Relaxed structures from a DFT study of the Σ39 (752)[-111] symmetric tilt grain boundary in bcc Nb

They can include metastable forms and reference structures, such as a clean host or a free molecule. Learned potentials proposed many of the starting structures, and made any amorphous part.

One form of the boundary (Nb74), relaxed in r2SCAN:
74
Lattice="2.8609 0 0 0 16.8442 0 0 0 27.8621" pbc="T T T"
Nb 1.036 7.417 0.07
Nb 2.018 0.262 0.42
Nb 0.164 9.886 0.883
Nb 1.02 2.929 1.287
Nb 2.08 12.465 1.424
Nb 0.083 5.58 2.023
Nb 1.136 15.183 2.145
Nb 2.064 8.076 2.827
Nb 0.134 0.971 3.051
Nb 1.058 10.457 3.592
Nb 1.93 3.543 3.78
Nb 0.083 13.089 3.8
Nb 1.185 6.402 4.675
Nb 2.188 16.076 4.701
Nb 0.98 13.943 6.036
Nb 0.863 1.625 6.142
Nb 2.801 4.22 6.078
Nb 1.889 11.363 6.106
Nb 2.72 8.826 6.176
Nb 0.776 6.326 7.544
Nb 1.78 16.015 7.514
Nb 2.802 13.234 8.395
Nb 1.723 3.664 8.481
Nb 0.89 10.638 8.67
Nb 2.724 1.072 9.095
Nb 1.767 8.201 9.249
Nb 0.888 15.313 10.081
Nb 2.695 5.705 10.2
Nb 1.886 12.605 10.794
Nb 0.787 3.044 10.952
Nb 2.799 10.023 11.303
Nb 1.774 0.403 11.769
Nb 0.786 7.566 12.069
Nb 2.814 14.608 12.649
Nb 1.73 5.041 12.835
Nb 0.903 11.948 13.329
Nb 2.674 2.368 13.503
Nb 1.825 9.427 14.001
Nb 0.842 16.583 14.351
Nb 2.697 6.959 14.814
Nb 1.841 13.915 15.218
Nb 0.781 4.38 15.356
Nb 2.777 11.264 15.954
Nb 1.725 1.662 16.076
Nb 0.797 8.768 16.758
Nb 2.727 15.873 16.982
Nb 1.802 6.387 17.523
Nb 2.778 3.755 17.731
Nb 0.931 13.301 17.711
Nb 0.672 0.768 18.632
Nb 1.676 10.442 18.606
Nb 1.881 2.902 19.967
Nb 0.972 5.481 20.037
Nb 0.06 12.624 20.009
Nb 0.141 8.018 20.107
Nb 1.997 15.22 20.073
Nb 1.081 0.829 21.445
Nb 2.085 10.518 21.475
Nb 0.059 3.61 22.326
Nb 1.138 13.181 22.412
Nb 1.971 6.206 22.601
Nb 0.137 15.772 23.026
Nb 1.094 8.643 23.18
Nb 1.973 1.531 24.012
Nb 0.166 11.139 24.131
Nb 0.975 4.239 24.726
Nb 2.074 13.8 24.883
Nb 0.062 6.821 25.234
Nb 1.087 16.442 25.7
Nb 2.075 9.278 26
Nb 0.047 2.236 26.58
Nb 1.131 11.804 26.767
Nb 1.958 4.896 27.26
Nb 0.187 14.476 27.434

One form of the boundary (Nb76), relaxed in r2SCAN:
76
Lattice="2.8609 0 0 0 16.8442 0 0 0 28.6477" pbc="T T T"
Nb 2.635 5.393 0.442
Nb 0.841 15.229 0.664
Nb 1.645 8.015 1.224
Nb 2.713 0.911 1.619
Nb 0.777 10.608 1.908
Nb 1.703 3.434 2.283
Nb 2.735 13.195 2.398
Nb 0.702 5.999 3.049
Nb 1.789 15.925 3.297
Nb 2.483 8.565 3.722
Nb 0.879 1.553 4.658
Nb 2.79 4.123 4.747
Nb 1.858 11.256 4.719
Nb 0.942 13.836 4.771
Nb 0.4 8.966 6.085
Nb 1.337 6.377 6.176
Nb 2.141 16.034 6.154
Nb 1.972 3.66 7.113
Nb 0.101 13.273 7.115
Nb 0.139 1.079 7.742
Nb 1.183 10.734 7.844
Nb 2.158 8.138 8.513
Nb 1.132 15.382 8.771
Nb 0.215 5.596 9.011
Nb 1.088 3.027 9.64
Nb 2.102 12.724 9.62
Nb 0.239 10.085 10.415
Nb 2.053 0.453 10.484
Nb 1.176 7.451 11.051
Nb 0.192 14.728 11.397
Nb 2.076 4.896 11.657
Nb 1.152 12.09 12.204
Nb 0.119 2.336 12.313
Nb 2.163 9.45 12.956
Nb 1.117 16.631 13.179
Nb 0.195 6.843 13.63
Nb 2.095 14.065 14.026
Nb 1.085 4.274 14.252
Nb 0.226 11.452 14.766
Nb 2.02 1.615 14.988
Nb 1.216 8.829 15.548
Nb 0.148 15.933 15.942
Nb 2.084 6.236 16.232
Nb 1.158 13.41 16.607
Nb 0.126 3.649 16.722
Nb 2.159 10.845 17.373
Nb 1.072 0.92 17.62
Nb 0.378 8.28 18.046
Nb 1.003 5.589 19.043
Nb 1.982 15.291 18.981
Nb 1.918 3.008 19.095
Nb 0.07 12.722 19.07
Nb 2.461 7.879 20.409
Nb 0.72 0.81 20.478
Nb 1.524 10.467 20.5
Nb 2.76 3.571 21.439
Nb 0.889 13.184 21.437
Nb 2.722 15.766 22.066
Nb 1.678 6.11 22.168
Nb 0.703 8.706 22.837
Nb 1.729 1.462 23.095
Nb 2.646 11.248 23.335
Nb 0.759 4.121 23.943
Nb 1.773 13.818 23.964
Nb 2.622 6.76 24.739
Nb 0.808 16.392 24.807
Nb 1.684 9.393 25.375
Nb 2.669 2.116 25.721
Nb 0.785 11.948 25.981
Nb 1.709 4.754 26.528
Nb 2.742 14.508 26.637
Nb 0.698 7.394 27.28
Nb 1.744 0.213 27.503
Nb 2.666 10.001 27.953
Nb 0.765 2.779 28.35
Nb 1.776 12.57 28.576

One form of the boundary (Nb74), relaxed in r2SCAN:
74
Lattice="2.8609 0 0 0 16.8442 0 0 0 27.9083" pbc="T T T"
Nb 1.56 12.442 0.053
Nb 2.629 5.195 0.188
Nb 0.626 15.008 0.925
Nb 1.604 7.841 0.987
Nb 2.622 0.719 1.562
Nb 0.629 10.522 1.807
Nb 1.711 3.254 2.067
Nb 0.713 5.853 2.763
Nb 2.52 13.065 2.793
Nb 2.462 8.4 3.461
Nb 1.508 15.631 3.474
Nb 0.882 1.504 4.401
Nb 1.673 11.197 4.42
Nb 2.815 4.085 4.504
Nb 0.446 8.97 5.78
Nb 1.38 6.373 5.885
Nb 0.375 13.557 5.89
Nb 2.307 16.125 5.856
Nb 2.062 3.717 6.887
Nb 1.24 11.065 7.239
Nb 0.269 1.171 7.566
Nb 2.247 8.302 8.151
Nb 1.195 15.493 8.317
Nb 0.343 5.708 8.7
Nb 2.157 12.955 8.884
Nb 1.243 3.144 9.437
Nb 0.298 10.373 9.82
Nb 2.187 0.592 10.231
Nb 1.297 7.65 10.608
Nb 0.239 14.873 10.86
Nb 2.25 5.045 11.345
Nb 1.165 12.295 11.581
Nb 0.324 2.498 12.153
Nb 2.206 9.668 12.392
Nb 1.232 16.812 12.85
Nb 0.325 6.979 13.17
Nb 2.122 14.278 13.466
Nb 1.301 4.402 14.007
Nb 0.232 11.649 14.142
Nb 2.235 1.836 14.879
Nb 1.257 9.003 14.941
Nb 0.238 16.125 15.516
Nb 2.232 6.322 15.761
Nb 1.15 13.59 16.021
Nb 0.341 3.779 16.747
Nb 2.148 10.991 16.717
Nb 1.353 1.213 17.428
Nb 0.399 8.444 17.415
Nb 1.187 5.647 18.375
Nb 1.979 15.34 18.355
Nb 0.046 12.759 18.458
Nb 2.415 7.874 19.734
Nb 0.554 0.719 19.81
Nb 2.486 3.287 19.844
Nb 1.481 10.471 19.839
Nb 0.799 13.127 20.841
Nb 1.62 5.779 21.193
Nb 2.592 15.673 21.52
Nb 0.614 8.542 22.105
Nb 1.666 1.352 22.271
Nb 2.518 11.136 22.654
Nb 0.704 3.89 22.838
Nb 1.618 13.701 23.391
Nb 2.563 6.472 23.774
Nb 0.674 16.252 24.186
Nb 1.564 9.194 24.562
Nb 2.622 1.971 24.814
Nb 0.61 11.8 25.299
Nb 1.696 4.549 25.536
Nb 2.537 14.346 26.108
Nb 0.655 7.177 26.346
Nb 1.629 0.032 26.804
Nb 2.536 9.866 27.124
Nb 0.739 2.566 27.42

One form of the boundary (Nb74), relaxed in r2SCAN:
74
Lattice="2.8609 0 0 0 16.8442 0 0 0 27.8757" pbc="T T T"
Nb 2.593 15.619 0.004
Nb 0.724 8.423 0.391
Nb 1.716 1.211 0.833
Nb 2.574 11.049 1.263
Nb 0.791 3.779 1.414
Nb 1.624 13.722 1.97
Nb 2.685 6.484 2.071
Nb 0.731 16.239 2.783
Nb 1.667 9.087 3.041
Nb 2.655 1.818 3.509
Nb 1.708 4.432 3.834
Nb 0.66 11.685 3.759
Nb 2.747 14.442 4.606
Nb 0.78 7.182 4.672
Nb 2.654 9.696 5.845
Nb 1.562 0.071 5.865
Nb 0.683 2.521 6.094
Nb 1.421 12.282 6.14
Nb 2.571 5.042 6.192
Nb 1.735 7.502 7.315
Nb 2.153 14.694 7.423
Nb 0.984 5.094 8.589
Nb 0.073 12.251 8.56
Nb 2.101 2.525 8.696
Nb 1.009 9.738 8.775
Nb 0.278 0.014 8.976
Nb 2.278 7.254 10.055
Nb 1.18 14.375 10.15
Nb 0.219 4.414 10.92
Nb 2.04 11.713 10.967
Nb 1.227 1.807 11.258
Nb 0.212 9.115 11.689
Nb 2.123 16.228 11.979
Nb 1.228 6.482 12.633
Nb 0.167 13.747 12.802
Nb 2.191 3.783 13.349
Nb 1.121 11.063 13.461
Nb 0.268 1.225 13.942
Nb 2.137 8.421 14.329
Nb 1.145 15.634 14.771
Nb 0.287 5.795 15.201
Nb 2.07 13.065 15.351
Nb 1.236 3.123 15.908
Nb 0.176 10.36 16.009
Nb 2.129 0.605 16.721
Nb 1.194 7.757 16.978
Nb 0.206 15.026 17.446
Nb 2.201 5.159 17.697
Nb 1.153 12.412 17.772
Nb 0.114 2.403 18.544
Nb 2.081 9.663 18.609
Nb 0.207 7.148 19.783
Nb 1.298 16.773 19.803
Nb 2.178 14.323 20.032
Nb 1.44 4.562 20.078
Nb 0.29 11.802 20.13
Nb 1.126 9.342 21.253
Nb 0.708 2.15 21.361
Nb 2.788 4.593 22.498
Nb 1.877 11.75 22.527
Nb 0.76 14.319 22.634
Nb 1.852 7.106 22.713
Nb 2.583 16.83 22.914
Nb 0.583 9.59 23.992
Nb 1.681 2.469 24.088
Nb 0.821 5.131 24.905
Nb 2.642 12.431 24.858
Nb 1.634 15.037 25.196
Nb 2.649 7.729 25.627
Nb 0.738 0.616 25.917
Nb 1.633 10.362 26.571
Nb 2.694 3.097 26.74
Nb 0.67 13.061 27.286
Nb 1.74 5.781 27.398

The cleaved cell (Nb76, net moment 1 μB), relaxed in r2SCAN:
76
Lattice="2.8609 0 0 0 16.8442 0 0 0 41.6477" pbc="T T F"
Nb 0.253 8.726 7.053
Nb 2.175 15.82 7.351
Nb 1.173 6.261 7.622
Nb 0.223 13.396 7.913
Nb 2.008 3.744 8.22
Nb 1.179 10.796 8.628
Nb 0.242 1.043 8.895
Nb 2.164 8.197 9.483
Nb 1.218 15.3 9.797
Nb 0.203 5.578 10.155
Nb 2.138 12.699 10.494
Nb 1.115 2.98 10.731
Nb 0.222 10.16 11.301
Nb 2.119 0.424 11.573
Nb 1.175 7.553 12.049
Nb 0.264 14.676 12.377
Nb 2.105 4.928 12.702
Nb 1.183 12.084 13.133
Nb 0.185 2.319 13.372
Nb 2.147 9.485 13.91
Nb 1.173 16.6 14.212
Nb 0.181 6.882 14.628
Nb 2.111 14.015 15.023
Nb 1.091 4.274 15.257
Nb 0.206 11.416 15.734
Nb 2.043 1.586 16.015
Nb 1.188 8.817 16.547
Nb 0.172 15.896 16.949
Nb 2.063 6.232 17.224
Nb 1.152 13.365 17.586
Nb 0.111 3.638 17.726
Nb 2.123 10.8 18.37
Nb 1.075 0.885 18.635
Nb 0.328 8.24 19.061
Nb 0.973 5.563 20.043
Nb 0.045 12.686 20.044
Nb 1.966 15.254 19.978
Nb 1.892 2.982 20.102
Nb 2.42 7.846 21.43
Nb 0.668 0.779 21.468
Nb 1.477 10.434 21.483
Nb 2.734 3.569 22.443
Nb 0.859 13.17 22.406
Nb 2.697 15.754 23.063
Nb 1.645 6.097 23.19
Nb 0.671 8.697 23.852
Nb 1.72 1.456 24.085
Nb 2.63 11.245 24.309
Nb 1.766 13.82 24.938
Nb 0.755 4.129 24.952
Nb 2.607 6.769 25.765
Nb 0.812 16.403 25.808
Nb 1.669 9.412 26.38
Nb 2.683 2.128 26.709
Nb 0.78 11.974 26.948
Nb 1.727 4.801 27.533
Nb 2.764 14.515 27.623
Nb 0.731 7.455 28.313
Nb 1.794 0.244 28.504
Nb 2.682 10.064 28.945
Nb 0.83 2.841 29.325
Nb 1.785 12.645 29.564
Nb 2.672 5.476 30.102
Nb 0.852 15.213 30.305
Nb 1.675 8.071 30.926
Nb 2.741 0.891 31.181
Nb 0.79 10.672 31.49
Nb 1.79 3.499 31.88
Nb 2.773 13.286 32.154
Nb 0.795 6.091 32.741
Nb 1.803 15.869 33.033
Nb 2.57 8.821 33.404
Nb 0.824 1.613 33.777
Nb 1.771 11.359 34.012
Nb 2.751 4.034 34.326
Nb 0.877 13.815 34.595

The cleaved cell (Nb76, net moment 1 μB), relaxed in r2SCAN:
76
Lattice="2.8609 0 0 0 16.8442 0 0 0 41.6477" pbc="T T F"
Nb 0.31 4.157 6.508
Nb 1.24 1.73 7.11
Nb 0.166 8.845 7.57
Nb 2.128 16.011 7.826
Nb 1.25 6.222 8.149
Nb 0.166 13.486 8.426
Nb 2.201 3.653 8.953
Nb 1.143 10.865 9.145
Nb 0.268 1.045 9.656
Nb 2.128 8.22 9.95
Nb 1.175 15.312 10.347
Nb 0.248 5.606 10.787
Nb 2.074 12.741 10.993
Nb 1.223 2.989 11.528
Nb 0.193 10.187 11.792
Nb 2.154 0.393 12.246
Nb 1.195 7.592 12.554
Nb 0.23 14.656 12.969
Nb 2.15 4.949 13.352
Nb 1.139 12.079 13.656
Nb 0.221 2.294 14.102
Nb 2.111 9.494 14.417
Nb 1.181 16.56 14.868
Nb 0.179 6.894 15.189
Nb 2.087 13.991 15.598
Nb 1.125 4.285 15.921
Nb 0.175 11.403 16.268
Nb 2.071 1.574 16.69
Nb 1.163 8.814 17.078
Nb 0.176 15.867 17.597
Nb 2.062 6.232 17.811
Nb 1.138 13.337 18.153
Nb 0.124 3.641 18.398
Nb 2.098 10.791 18.903
Nb 1.097 0.873 19.292
Nb 0.315 8.24 19.619
Nb 0.981 5.539 20.614
Nb 0.025 12.658 20.613
Nb 1.957 15.225 20.589
Nb 1.887 2.955 20.776
Nb 2.425 7.814 21.982
Nb 1.474 10.415 22.033
Nb 0.595 0.734 22.1
Nb 0.831 13.193 22.969
Nb 2.724 3.55 23.101
Nb 2.633 15.751 23.727
Nb 1.638 6.088 23.786
Nb 0.678 8.69 24.382
Nb 1.66 1.441 24.742
Nb 2.616 11.25 24.844
Nb 1.725 13.827 25.531
Nb 0.713 4.1 25.593
Nb 2.595 6.75 26.331
Nb 0.753 16.419 26.48
Nb 1.677 9.399 26.887
Nb 2.624 2.132 27.4
Nb 0.776 11.973 27.48
Nb 1.67 4.757 28.165
Nb 2.717 14.529 28.25
Nb 0.701 7.416 28.821
Nb 1.707 0.255 29.184
Nb 2.675 10.043 29.422
Nb 0.71 2.826 30.063
Nb 1.784 12.622 30.087
Nb 2.612 5.436 30.73
Nb 0.824 15.212 30.936
Nb 1.702 8.052 31.371
Nb 2.652 0.906 31.871
Nb 0.818 10.65 31.99
Nb 1.627 3.572 32.591
Nb 2.802 13.235 32.687
Nb 0.705 6.137 33.218
Nb 1.825 15.758 33.596
Nb 2.665 8.765 33.835
Nb 1.85 11.342 34.525
Nb 0.97 13.818 35.14
